Relaxed structures from a DFT study of the etch step (*O)2ZrF2 + HF(g) → (*O)ZrF3···*OH (HF adding across the Zr-O back bond; once the site has reacted with 1 HF; Zr in place of the reacting Si atom; the site also has a dative bond to *OH) on α-cristobalite SiO2(101) with 4.9 single silanols per nm²

They can include metastable forms and reference structures, such as a clean host or a free molecule. Learned potentials proposed many of the starting structures, and made any amorphous part.

A slab (FH15O63Si31Zr), relaxed in r2SCAN+rVV10 with the first 40 atoms held:
111
Lattice="12.8567 0 0 -2.0524 12.6918 0 0 0 22.5" pbc="T T F"
H 7.08 2.814 6
H 3.353 5.987 6
H -0.375 9.16 6
H 8.755 12.333 6
H 1.73 0.184 6.474
H 10.859 3.357 6.474
H 7.132 6.53 6.474
H 3.405 9.703 6.474
O 5.86 1.102 7.332
O 2.133 4.275 7.332
O 11.262 7.448 7.332
O 7.535 10.621 7.332
Si 6.589 2.542 7.355
Si 2.862 5.715 7.355
Si -0.866 8.888 7.355
Si 8.264 12.061 7.355
Si 2.254 0.295 7.843
O 9.267 0.518 7.774
Si 11.383 3.467 7.843
O 5.539 3.691 7.774
Si 7.656 6.64 7.843
O 1.812 6.864 7.774
Si 3.929 9.813 7.843
O 10.941 10.037 7.774
O 0 2.816 7.898
O 9.129 5.989 7.898
O 5.402 9.162 7.898
O 1.675 12.335 7.898
Si 5.232 0.017 8.345
O 2.383 1.84 8.29
Si 1.505 3.19 8.345
O 11.512 5.013 8.29
Si 10.634 6.363 8.345
O 7.785 8.186 8.29
Si 6.907 9.536 8.345
O 4.058 11.358 8.29
O 7.806 2.577 8.414
O 4.078 5.75 8.414
O 0.351 8.923 8.414
O 9.481 12.096 8.414
Si 1.649 8.064 8.849
Si 10.777 11.238 8.849
Si 9.107 1.719 8.855
O 10.408 2.676 8.862
Si 5.378 4.892 8.854
O 6.68 5.846 8.861
O 2.952 9.02 8.866
O -0.774 12.19 8.864
O 5.232 0.616 9.848
O 1.548 3.875 9.804
O 10.672 7.022 9.815
O 6.898 10.15 9.839
O 5.202 4.304 10.349
O 1.44 7.484 10.341
O 10.553 10.666 10.343
O 8.944 1.158 10.364
Si 4.432 0.44 11.238
O 0.186 2.176 11.219
Si 0.892 3.63 11.249
O 9.124 5.441 11.211
O 5.605 8.324 11.234
O 1.611 11.701 11.238
Si 9.982 6.811 11.251
Si 6.239 9.814 11.274
O 3.386 1.664 11.425
O -0.169 4.801 11.576
O 9.012 8.054 11.579
O 5.117 10.893 11.691
Si 9.514 1.452 11.86
Si 5.688 4.435 11.89
Si 1.931 7.681 11.87
Si 11.048 10.866 11.869
O 10.972 0.799 12.065
O 9.659 3.041 12.124
O 7.183 3.857 12.099
O 3.403 7.064 12.073
O -0.376 10.149 12.079
O -1.587 12.427 12.225
Si 12.518 1.132 12.345
Si 8.71 4.332 12.323
O 2.03 9.251 12.256
Si 1.151 10.601 12.333
O 2.047 3.703 12.388
O 5.744 5.971 12.367
O 11.134 6.776 12.388
Si 4.954 7.376 12.387
O 7.394 9.95 12.412
O 5.445 0.524 12.494
Si 3.299 2.715 12.665
Si -0.398 5.914 12.733
O 4.658 3.576 12.797
O 0.878 6.905 12.827
Si 8.742 9.126 12.762
O 8.513 0.771 12.921
O 9.975 10.17 12.857
Zr 4.966 12.236 13.096
O -0.115 1.796 13.816
O 8.918 4.974 13.807
O 5.066 8.098 13.832
O 1.389 11.328 13.779
O 2.914 1.923 14.04
H 0.8 1.77 14.135
O -0.744 5.185 14.148
H 3.34 1.07 14.188
H 9.819 4.923 14.154
H 5.941 8.207 14.22
O 8.443 8.372 14.169
H -0.342 4.327 14.318
H 8.784 7.48 14.292
H 1.422 10.767 14.558
F 4.761 11.571 14.88

A slab (F2H16O63Si31Zr), relaxed in r2SCAN+rVV10 with the first 40 atoms held:
113
Lattice="12.8567 0 0 -2.0524 12.6918 0 0 0 22.5" pbc="T T F"
H 7.08 2.814 6
H 3.353 5.987 6
H -0.375 9.16 6
H 8.755 12.333 6
H 1.73 0.184 6.474
H 10.859 3.357 6.474
H 7.132 6.53 6.474
H 3.405 9.703 6.474
O 5.86 1.102 7.332
O 2.133 4.275 7.332
O 11.262 7.448 7.332
O 7.535 10.621 7.332
Si 6.589 2.542 7.355
Si 2.862 5.715 7.355
Si -0.866 8.888 7.355
Si 8.264 12.061 7.355
Si 2.254 0.295 7.843
O 9.267 0.518 7.774
Si 11.383 3.467 7.843
O 5.539 3.691 7.774
Si 7.656 6.64 7.843
O 1.812 6.864 7.774
Si 3.929 9.813 7.843
O 10.941 10.037 7.774
O 0 2.816 7.898
O 9.129 5.989 7.898
O 5.402 9.162 7.898
O 1.675 12.335 7.898
Si 5.232 0.017 8.345
O 2.383 1.84 8.29
Si 1.505 3.19 8.345
O 11.512 5.013 8.29
Si 10.634 6.363 8.345
O 7.785 8.186 8.29
Si 6.907 9.536 8.345
O 4.058 11.358 8.29
O 7.806 2.577 8.414
O 4.078 5.75 8.414
O 0.351 8.923 8.414
O 9.481 12.096 8.414
Si 5.378 4.892 8.848
Si 9.103 1.716 8.858
O 10.407 2.668 8.864
O 6.676 5.853 8.862
Si 1.65 8.064 8.855
O 2.952 9.025 8.862
Si 10.779 11.239 8.851
O -0.774 12.191 8.861
O 5.28 0.606 9.848
O 1.559 3.863 9.811
O 10.637 7.034 9.812
O 6.915 10.164 9.831
O 5.2 4.286 10.33
O 10.558 10.683 10.348
O 8.898 1.109 10.351
O 1.467 7.493 10.352
H 5.268 11.853 10.786
Si 4.477 0.433 11.245
O 0.156 2.191 11.21
O 1.628 11.713 11.204
Si 0.902 3.625 11.261
O 9.15 5.462 11.27
Si 9.986 6.845 11.277
Si 6.291 9.937 11.297
O 5.44 8.577 11.366
O 3.467 1.684 11.456
O 5.293 11.248 11.542
O -0.125 4.82 11.595
O 9.012 8.086 11.625
Si 9.494 1.422 11.846
Si 5.717 4.499 11.85
Si 1.953 7.706 11.886
Si 11.083 10.887 11.866
O 10.959 0.759 11.986
O 9.648 3.016 12.05
O -0.34 10.177 12.05
O 7.186 3.876 12.069
O 3.417 7.072 12.114
O 5.801 6.068 12.206
O 2.073 9.282 12.24
O -1.561 12.454 12.227
Si 12.487 1.129 12.315
Si 8.722 4.313 12.333
Si 1.186 10.625 12.334
O 2.045 3.632 12.412
O 11.176 6.817 12.368
Si 4.963 7.427 12.428
O 7.432 10.008 12.418
O 5.522 0.465 12.461
Si 3.374 2.75 12.681
Si -0.375 5.945 12.742
O 4.674 3.698 12.8
O 0.899 6.937 12.841
Si 8.779 9.178 12.81
O 10.02 10.207 12.867
O 8.535 0.762 12.953
Zr 4.917 12.461 13.556
O -0.226 1.801 13.794
O 1.443 11.244 13.813
O 8.871 4.841 13.852
O 5.284 7.907 13.934
H 1.122 12.133 13.996
O 3.152 1.932 14.081
H 0.613 1.669 14.25
H 9.753 5.048 14.184
O -0.73 5.22 14.152
H 5.102 8.832 14.167
F 5.034 10.596 14.151
H -0.39 4.331 14.298
O 8.622 8.508 14.264
H 7.806 8.032 14.453
H 3.879 1.948 14.712
F 6.464 0.611 15.2

A slab (F2H16O63Si31Zr), relaxed in r2SCAN+rVV10 with the first 40 atoms held:
113
Lattice="12.8567 0 0 -2.0524 12.6918 0 0 0 22.5" pbc="T T F"
H 7.08 2.814 6
H 3.353 5.987 6
H -0.375 9.16 6
H 8.755 12.333 6
H 1.73 0.184 6.474
H 10.859 3.357 6.474
H 7.132 6.53 6.474
H 3.405 9.703 6.474
O 5.86 1.102 7.332
O 2.133 4.275 7.332
O 11.262 7.448 7.332
O 7.535 10.621 7.332
Si 6.589 2.542 7.355
Si 2.862 5.715 7.355
Si -0.866 8.888 7.355
Si 8.264 12.061 7.355
Si 2.254 0.295 7.843
O 9.267 0.518 7.774
Si 11.383 3.467 7.843
O 5.539 3.691 7.774
Si 7.656 6.64 7.843
O 1.812 6.864 7.774
Si 3.929 9.813 7.843
O 10.941 10.037 7.774
O 0 2.816 7.898
O 9.129 5.989 7.898
O 5.402 9.162 7.898
O 1.675 12.335 7.898
Si 5.232 0.017 8.345
O 2.383 1.84 8.29
Si 1.505 3.19 8.345
O 11.512 5.013 8.29
Si 10.634 6.363 8.345
O 7.785 8.186 8.29
Si 6.907 9.536 8.345
O 4.058 11.358 8.29
O 7.806 2.577 8.414
O 4.078 5.75 8.414
O 0.351 8.923 8.414
O 9.481 12.096 8.414
Si 10.779 11.24 8.849
Si 9.106 1.715 8.861
O 10.407 2.673 8.862
Si 5.376 4.891 8.852
O 6.681 5.841 8.864
Si 1.65 8.065 8.858
O 2.953 9.022 8.864
O -0.768 12.189 8.865
O 5.256 0.656 9.828
O 1.579 3.863 9.804
O 10.637 6.992 9.836
O 6.871 10.183 9.818
O 5.176 4.298 10.346
O 10.576 10.682 10.349
O 8.928 1.143 10.365
O 1.46 7.511 10.363
O 0.214 2.121 11.17
Si 0.935 3.564 11.245
O 5.8 8.249 11.248
Si 4.656 0.383 11.287
O 9.196 5.382 11.318
Si 10.05 6.755 11.321
Si 6.343 9.775 11.283
O 2.063 11.578 11.427
O 3.515 1.471 11.621
O -0.126 4.714 11.608
O 9.081 7.97 11.745
O 5.188 10.754 11.848
Si -1.686 10.883 11.842
Si 9.517 1.381 11.867
Si 5.71 4.385 11.872
Si 2.011 7.631 11.885
O -0.206 10.251 11.921
O 10.988 0.732 12.015
O 7.191 3.73 11.988
O 3.514 7.048 11.97
H 6.415 1.431 12.229
O 9.674 2.964 12.154
O -1.53 12.438 12.247
Si 12.521 1.11 12.315
O 7.591 10.018 12.291
O 5.903 0.617 12.364
O 2.113 3.592 12.358
Si 8.7 4.237 12.352
O 5.808 5.899 12.392
O 11.264 6.732 12.387
Si 5.052 7.327 12.364
O 2.093 9.161 12.395
Si 1.288 10.555 12.439
Si 3.351 2.636 12.745
O 4.719 3.498 12.801
Si -0.301 5.836 12.766
O 1.014 6.777 12.829
Si 8.874 9.17 12.801
O 8.522 0.7 12.935
O 10.172 10.132 12.864
Zr 5.363 11.846 13.458
O -0.167 1.833 13.768
O 5.121 8.063 13.808
O 8.691 4.769 13.877
O 1.233 11.224 13.912
H 0.717 1.778 14.159
O 2.954 1.96 14.17
O -0.616 5.124 14.188
H -0.424 4.183 14.261
H 9.514 5.074 14.269
H 5.97 8.068 14.263
O 8.543 8.536 14.258
H 3.269 1.067 14.35
H 2.089 11.312 14.364
F 3.766 11.804 14.6
F 6.492 10.968 14.745
H 8.346 9.171 14.954

A slab (F2H16O63Si31Zr), relaxed in r2SCAN+rVV10 with the first 40 atoms held:
113
Lattice="12.8567 0 0 -2.0524 12.6918 0 0 0 22.5" pbc="T T F"
H 7.08 2.814 6
H 3.353 5.987 6
H -0.375 9.16 6
H 8.755 12.333 6
H 1.73 0.184 6.474
H 10.859 3.357 6.474
H 7.132 6.53 6.474
H 3.405 9.703 6.474
O 5.86 1.102 7.332
O 2.133 4.275 7.332
O 11.262 7.448 7.332
O 7.535 10.621 7.332
Si 6.589 2.542 7.355
Si 2.862 5.715 7.355
Si -0.866 8.888 7.355
Si 8.264 12.061 7.355
Si 2.254 0.295 7.843
O 9.267 0.518 7.774
Si 11.383 3.467 7.843
O 5.539 3.691 7.774
Si 7.656 6.64 7.843
O 1.812 6.864 7.774
Si 3.929 9.813 7.843
O 10.941 10.037 7.774
O 0 2.816 7.898
O 9.129 5.989 7.898
O 5.402 9.162 7.898
O 1.675 12.335 7.898
Si 5.232 0.017 8.345
O 2.383 1.84 8.29
Si 1.505 3.19 8.345
O 11.512 5.013 8.29
Si 10.634 6.363 8.345
O 7.785 8.186 8.29
Si 6.907 9.536 8.345
O 4.058 11.358 8.29
O 7.806 2.577 8.414
O 4.078 5.75 8.414
O 0.351 8.923 8.414
O 9.481 12.096 8.414
Si 5.377 4.892 8.85
Si 10.78 11.238 8.849
Si 9.105 1.717 8.859
O 10.407 2.671 8.864
O 6.675 5.853 8.861
Si 1.649 8.063 8.851
O 2.951 9.025 8.863
O -0.773 12.191 8.861
O 1.553 3.89 9.795
O 10.633 7.034 9.813
O 6.916 10.16 9.834
O 5.269 0.6 9.855
O 5.198 4.286 10.331
O 1.459 7.481 10.343
O 10.572 10.667 10.342
O 8.918 1.109 10.355
H 5.334 11.899 10.778
O 0.169 2.218 11.199
Si 0.89 3.664 11.241
Si 4.476 0.468 11.264
O 9.12 5.486 11.27
Si 9.969 6.86 11.275
Si 6.28 9.949 11.297
O 1.634 11.742 11.262
O 5.414 8.599 11.375
O 3.471 1.723 11.455
O 5.298 11.277 11.52
O -0.157 4.847 11.564
O 9.005 8.112 11.614
Si 9.507 1.444 11.852
Si 5.699 4.506 11.857
Si 1.941 7.695 11.875
Si 11.08 10.902 11.861
O 10.977 0.806 12.024
O 9.635 3.041 12.038
O 7.17 3.887 12.085
O 3.404 7.068 12.111
O -0.346 10.185 12.085
O 5.791 6.081 12.193
O 2.06 9.274 12.222
O -1.559 12.471 12.178
Si 12.518 1.158 12.316
Si 8.705 4.332 12.335
Si 1.184 10.625 12.343
O 2.042 3.722 12.377
O 11.152 6.831 12.374
Si 4.948 7.433 12.426
O 7.416 10.017 12.425
O 5.519 0.517 12.484
Si 3.332 2.795 12.678
Si -0.398 5.953 12.73
O 4.652 3.717 12.805
O 0.88 6.945 12.836
Si 8.773 9.197 12.804
O 8.545 0.774 12.949
O 10.007 10.236 12.861
Zr 4.924 12.473 13.544
O -0.129 1.81 13.793
O 1.444 11.317 13.8
O 8.871 4.857 13.853
O 5.26 7.907 13.936
H 0.774 1.771 14.138
O 2.963 2.037 14.071
O -0.745 5.217 14.136
F 4.956 10.586 14.094
H 9.761 5.037 14.18
H 5.097 8.839 14.154
H -0.373 4.343 14.296
O 8.638 8.523 14.259
H 3.551 1.342 14.382
H 7.848 8.005 14.446
H 1.314 10.773 14.58
F 6.541 0.533 15.244

A slab (F3H17O63Si31Zr), relaxed in r2SCAN+rVV10 with the first 40 atoms held:
115
Lattice="12.8567 0 0 -2.0524 12.6918 0 0 0 22.5" pbc="T T F"
H 7.08 2.814 6
H 3.353 5.987 6
H -0.375 9.16 6
H 8.755 12.333 6
H 1.73 0.184 6.474
H 10.859 3.357 6.474
H 7.132 6.53 6.474
H 3.405 9.703 6.474
O 5.86 1.102 7.332
O 2.133 4.275 7.332
O 11.262 7.448 7.332
O 7.535 10.621 7.332
Si 6.589 2.542 7.355
Si 2.862 5.715 7.355
Si -0.866 8.888 7.355
Si 8.264 12.061 7.355
Si 2.254 0.295 7.843
O 9.267 0.518 7.774
Si 11.383 3.467 7.843
O 5.539 3.691 7.774
Si 7.656 6.64 7.843
O 1.812 6.864 7.774
Si 3.929 9.813 7.843
O 10.941 10.037 7.774
O 0 2.816 7.898
O 9.129 5.989 7.898
O 5.402 9.162 7.898
O 1.675 12.335 7.898
Si 5.232 0.017 8.345
O 2.383 1.84 8.29
Si 1.505 3.19 8.345
O 11.512 5.013 8.29
Si 10.634 6.363 8.345
O 7.785 8.186 8.29
Si 6.907 9.536 8.345
O 4.058 11.358 8.29
O 7.806 2.577 8.414
O 4.078 5.75 8.414
O 0.351 8.923 8.414
O 9.481 12.096 8.414
Si 1.645 8.061 8.848
Si 10.78 11.239 8.847
Si 9.106 1.717 8.858
O 10.406 2.672 8.863
Si 5.377 4.894 8.854
O 6.676 5.855 8.86
O 2.954 9.016 8.864
O -0.774 12.191 8.861
O 1.54 3.873 9.802
O 10.655 7.041 9.807
O 5.268 0.593 9.859
O 6.955 10.131 9.856
O 1.408 7.464 10.325
O 10.555 10.673 10.34
O 8.922 1.107 10.351
O 5.195 4.333 10.354
H 5.529 11.961 10.958
O 0.109 2.214 11.203
Si 0.865 3.642 11.243
O 9.096 5.479 11.207
Si 9.973 6.829 11.247
Si 4.493 0.438 11.28
Si 6.289 9.901 11.296
O 1.641 11.718 11.257
O 5.415 8.565 11.351
O 3.484 1.696 11.473
O -0.172 4.836 11.562
O 8.997 8.081 11.579
O 5.394 11.254 11.61
Si 9.455 1.472 11.866
Si 5.672 4.53 11.892
Si 1.901 7.68 11.85
Si 11.075 10.916 11.854
O 9.625 3.072 12.024
O 3.366 7.033 12.031
O 10.915 0.813 12.091
O 7.15 3.928 12.111
O -0.356 10.209 12.065
O 2.045 9.252 12.185
O -1.609 12.482 12.189
Si 12.465 1.167 12.339
Si 8.692 4.357 12.314
O 5.756 6.099 12.292
O 2.019 3.686 12.376
O 11.125 6.802 12.374
Si 4.874 7.442 12.426
Si 1.182 10.609 12.355
O 5.526 0.475 12.509
O 7.415 9.914 12.495
Si 3.318 2.77 12.685
Si -0.414 5.934 12.732
O 4.624 3.716 12.814
O 0.855 6.932 12.831
Si 8.846 9.113 12.807
O 9.995 10.229 12.843
O 8.412 0.875 12.91
H 7.026 10.68 13.653
Zr 4.895 12.47 13.663
O -0.153 1.829 13.806
O 8.903 4.951 13.806
O 5.061 8.026 13.916
O 1.348 11.196 13.857
F 4.101 10.65 14.008
H 0.752 1.771 14.147
O 2.94 2.026 14.082
H 9.808 5.024 14.137
O -0.773 5.195 14.134
H 4.676 8.896 14.112
H -0.385 4.331 14.307
O 8.756 8.448 14.262
H 2.164 10.912 14.291
H 3.498 1.306 14.393
H 8.211 7.67 14.411
F 6.655 11.247 14.383
F 6.497 0.599 15.321

A slab (F3H17O63Si31Zr), relaxed in r2SCAN+rVV10 with the first 40 atoms held:
115
Lattice="12.8567 0 0 -2.0524 12.6918 0 0 0 22.5" pbc="T T F"
H 7.08 2.814 6
H 3.353 5.987 6
H -0.375 9.16 6
H 8.755 12.333 6
H 1.73 0.184 6.474
H 10.859 3.357 6.474
H 7.132 6.53 6.474
H 3.405 9.703 6.474
O 5.86 1.102 7.332
O 2.133 4.275 7.332
O 11.262 7.448 7.332
O 7.535 10.621 7.332
Si 6.589 2.542 7.355
Si 2.862 5.715 7.355
Si -0.866 8.888 7.355
Si 8.264 12.061 7.355
Si 2.254 0.295 7.843
O 9.267 0.518 7.774
Si 11.383 3.467 7.843
O 5.539 3.691 7.774
Si 7.656 6.64 7.843
O 1.812 6.864 7.774
Si 3.929 9.813 7.843
O 10.941 10.037 7.774
O 0 2.816 7.898
O 9.129 5.989 7.898
O 5.402 9.162 7.898
O 1.675 12.335 7.898
Si 5.232 0.017 8.345
O 2.383 1.84 8.29
Si 1.505 3.19 8.345
O 11.512 5.013 8.29
Si 10.634 6.363 8.345
O 7.785 8.186 8.29
Si 6.907 9.536 8.345
O 4.058 11.358 8.29
O 7.806 2.577 8.414
O 4.078 5.75 8.414
O 0.351 8.923 8.414
O 9.481 12.096 8.414
Si 1.65 8.062 8.849
Si 10.774 11.239 8.84
Si 9.106 1.716 8.857
O 10.407 2.672 8.863
Si 5.378 4.892 8.851
O 6.676 5.853 8.861
O 2.947 9.028 8.865
O -0.769 12.182 8.866
O 1.572 3.883 9.799
O 10.65 7.033 9.813
O 6.914 10.17 9.829
O 5.263 0.579 9.864
O 8.928 1.099 10.346
O 5.206 4.299 10.339
O 1.47 7.468 10.34
O 10.512 10.665 10.323
H 5.378 11.943 10.909
O 0.258 2.155 11.195
Si 4.577 0.482 11.33
Si 0.937 3.62 11.253
O 9.197 5.421 11.254
Si 10.007 6.816 11.278
Si 6.297 9.962 11.304
O 5.442 8.598 11.372
O 1.737 11.746 11.426
O 3.534 1.708 11.52
O -0.135 4.777 11.592
O 9.022 8.043 11.638
O 5.299 11.252 11.582
Si 9.545 1.389 11.839
Si 11.074 10.854 11.82
Si 5.742 4.518 11.854
Si 1.976 7.647 11.867
O -0.341 10.114 11.911
O 11.033 0.768 11.952
O 9.664 2.984 12.069
O 7.206 3.879 12.053
O 3.447 7.042 12.091
O 5.845 6.091 12.201
O 2.076 9.23 12.234
O -1.521 12.403 12.191
Si 12.562 1.103 12.297
Si 8.746 4.289 12.329
Si 1.153 10.541 12.299
O 2.083 3.692 12.393
O 11.202 6.799 12.368
Si 4.985 7.437 12.422
O 7.467 9.991 12.402
O 5.665 0.585 12.495
Si 3.396 2.805 12.718
Si -0.363 5.905 12.738
O 4.701 3.746 12.825
O 0.925 6.887 12.832
Si 8.796 9.15 12.807
O 8.623 0.661 12.914
O 10.064 10.158 12.86
Zr 4.985 12.537 13.718
O -0.118 1.753 13.78
O 8.891 4.843 13.84
O 5.261 7.928 13.933
O 1.134 11.077 13.881
O 3.067 2.081 14.14
H 5.159 8.872 14.144
H 0.769 1.706 14.161
H 9.775 4.996 14.191
O -0.713 5.198 14.157
F 5.169 10.643 14.223
H -0.352 4.321 14.324
O 8.653 8.505 14.274
H 7.854 8.005 14.472
H 0.644 10.533 14.505
H 2.214 11.731 14.498
H 3.791 1.674 14.626
F 2.984 12.21 14.916
F 7.187 0.9 15.299

A slab (F3H17O63Si31Zr), relaxed in r2SCAN+rVV10 with the first 40 atoms held:
115
Lattice="12.8567 0 0 -2.0524 12.6918 0 0 0 22.5" pbc="T T F"
H 7.08 2.814 6
H 3.353 5.987 6
H -0.375 9.16 6
H 8.755 12.333 6
H 1.73 0.184 6.474
H 10.859 3.357 6.474
H 7.132 6.53 6.474
H 3.405 9.703 6.474
O 5.86 1.102 7.332
O 2.133 4.275 7.332
O 11.262 7.448 7.332
O 7.535 10.621 7.332
Si 6.589 2.542 7.355
Si 2.862 5.715 7.355
Si -0.866 8.888 7.355
Si 8.264 12.061 7.355
Si 2.254 0.295 7.843
O 9.267 0.518 7.774
Si 11.383 3.467 7.843
O 5.539 3.691 7.774
Si 7.656 6.64 7.843
O 1.812 6.864 7.774
Si 3.929 9.813 7.843
O 10.941 10.037 7.774
O 0 2.816 7.898
O 9.129 5.989 7.898
O 5.402 9.162 7.898
O 1.675 12.335 7.898
Si 5.232 0.017 8.345
O 2.383 1.84 8.29
Si 1.505 3.19 8.345
O 11.512 5.013 8.29
Si 10.634 6.363 8.345
O 7.785 8.186 8.29
Si 6.907 9.536 8.345
O 4.058 11.358 8.29
O 7.806 2.577 8.414
O 4.078 5.75 8.414
O 0.351 8.923 8.414
O 9.481 12.096 8.414
Si 9.107 1.718 8.858
O 10.407 2.672 8.864
Si 5.376 4.89 8.853
O 6.674 5.853 8.862
Si 1.649 8.062 8.851
O 2.951 9.026 8.863
Si 10.781 11.238 8.85
O -0.773 12.191 8.86
O 1.549 3.91 9.78
O 10.632 7.033 9.814
O 6.917 10.158 9.834
O 5.255 0.607 9.855
O 5.196 4.28 10.335
O 1.462 7.476 10.341
O 10.58 10.665 10.344
O 8.93 1.11 10.356
H 5.267 11.836 10.755
O 0.202 2.22 11.191
Si 0.9 3.677 11.23
Si 4.479 0.465 11.278
O 9.121 5.486 11.276
Si 9.973 6.859 11.277
Si 6.295 9.925 11.298
O 1.665 11.726 11.263
O 5.436 8.574 11.376
O 3.47 1.702 11.521
O 5.3 11.251 11.526
O -0.165 4.844 11.558
O 9.01 8.113 11.618
Si 9.534 1.446 11.844
Si 5.701 4.486 11.863
Si 1.947 7.687 11.873
Si -1.762 10.904 11.862
O 11.005 0.817 12.017
O 9.645 3.041 12.043
O 7.177 3.872 12.077
O 3.411 7.059 12.105
O -0.334 10.185 12.092
O 5.796 6.061 12.203
O 2.069 9.264 12.219
O -1.542 12.472 12.172
Si 12.549 1.166 12.315
O 2.069 3.765 12.338
Si 8.706 4.328 12.335
O 11.156 6.831 12.376
Si 4.954 7.414 12.429
O 7.426 10.019 12.427
Si 1.199 10.619 12.351
O 5.572 0.504 12.462
Si 3.319 2.808 12.719
Si -0.396 5.947 12.729
O 4.67 3.694 12.825
O 0.885 6.934 12.832
Si 8.787 9.199 12.809
O 8.58 0.757 12.943
O 10.018 10.24 12.862
Zr 4.966 12.442 13.493
O -0.095 1.823 13.785
O 1.481 11.325 13.788
O 8.865 4.85 13.856
O 5.264 7.891 13.938
H 0.819 1.822 14.114
O 2.862 2.134 14.11
O -0.745 5.209 14.133
F 4.998 10.578 14.101
H 9.754 5.031 14.185
H 5.094 8.819 14.162
H -0.365 4.34 14.298
O 8.648 8.53 14.265
H 7.862 8.006 14.45
H 1.225 10.889 14.603
H 3.448 1.662 14.73
F 6.596 0.511 15.255
H 5.191 0.784 15.817
F 4.268 0.913 16.012

A slab (F3H17O63Si31Zr), relaxed in r2SCAN+rVV10 with the first 40 atoms held:
115
Lattice="12.8567 0 0 -2.0524 12.6918 0 0 0 22.5" pbc="T T F"
H 7.08 2.814 6
H 3.353 5.987 6
H -0.375 9.16 6
H 8.755 12.333 6
H 1.73 0.184 6.474
H 10.859 3.357 6.474
H 7.132 6.53 6.474
H 3.405 9.703 6.474
O 5.86 1.102 7.332
O 2.133 4.275 7.332
O 11.262 7.448 7.332
O 7.535 10.621 7.332
Si 6.589 2.542 7.355
Si 2.862 5.715 7.355
Si -0.866 8.888 7.355
Si 8.264 12.061 7.355
Si 2.254 0.295 7.843
O 9.267 0.518 7.774
Si 11.383 3.467 7.843
O 5.539 3.691 7.774
Si 7.656 6.64 7.843
O 1.812 6.864 7.774
Si 3.929 9.813 7.843
O 10.941 10.037 7.774
O 0 2.816 7.898
O 9.129 5.989 7.898
O 5.402 9.162 7.898
O 1.675 12.335 7.898
Si 5.232 0.017 8.345
O 2.383 1.84 8.29
Si 1.505 3.19 8.345
O 11.512 5.013 8.29
Si 10.634 6.363 8.345
O 7.785 8.186 8.29
Si 6.907 9.536 8.345
O 4.058 11.358 8.29
O 7.806 2.577 8.414
O 4.078 5.75 8.414
O 0.351 8.923 8.414
O 9.481 12.096 8.414
Si 5.378 4.892 8.849
Si 10.779 11.237 8.849
Si 9.105 1.717 8.856
O 10.407 2.67 8.864
O 6.676 5.853 8.86
Si 1.649 8.063 8.851
O 2.951 9.024 8.862
O -0.774 12.191 8.861
O 5.267 0.609 9.85
O 1.547 3.88 9.801
O 10.638 7.037 9.811
O 6.926 10.164 9.832
O 5.202 4.291 10.333
O 1.459 7.483 10.344
O 10.565 10.662 10.339
O 8.919 1.102 10.352
H 5.429 11.967 10.833
O 0.132 2.238 11.22
Si 4.497 0.475 11.272
Si 0.884 3.669 11.25
O 9.111 5.512 11.277
Si 9.973 6.877 11.273
Si 6.286 9.961 11.294
O 1.633 11.76 11.269
O 5.405 8.621 11.366
O 3.498 1.734 11.477
O 5.339 11.306 11.536
O -0.146 4.867 11.57
O 9.018 8.136 11.605
Si 9.49 1.466 11.847
Si 5.701 4.526 11.857
Si 1.943 7.71 11.874
Si 11.08 10.906 11.854
O 9.636 3.063 11.998
O 10.952 0.811 12.074
O 7.17 3.905 12.093
O 3.406 7.082 12.112
O -0.345 10.197 12.073
O 5.8 6.105 12.177
O 2.059 9.288 12.216
O -1.571 12.48 12.153
Si 12.505 1.16 12.328
Si 8.706 4.348 12.331
Si 1.184 10.639 12.346
O 2.034 3.71 12.388
O 11.154 6.845 12.374
Si 4.95 7.452 12.418
O 7.415 10.016 12.431
O 5.562 0.507 12.472
Si 3.344 2.809 12.693
Si -0.393 5.974 12.733
O 4.649 3.754 12.812
O 0.885 6.963 12.841
Si 8.778 9.205 12.807
O 10.006 10.255 12.865
O 8.526 0.823 12.958
Zr 4.901 12.433 13.598
O -0.131 1.775 13.818
O 1.42 11.324 13.806
O 8.893 4.842 13.856
O 5.271 7.928 13.927
F 4.592 10.539 14.016
O 2.993 2.064 14.096
O -0.752 5.248 14.141
H 0.775 1.735 14.158
H 9.784 5.039 14.17
H 5.01 8.836 14.153
O 8.644 8.519 14.256
H 7.363 12.525 14.254
H -0.31 4.421 14.358
H 3.627 1.435 14.454
H 7.823 8.06 14.459
H 1.418 10.752 14.576
F 6.921 11.885 14.794
F 6.364 0.553 15.223
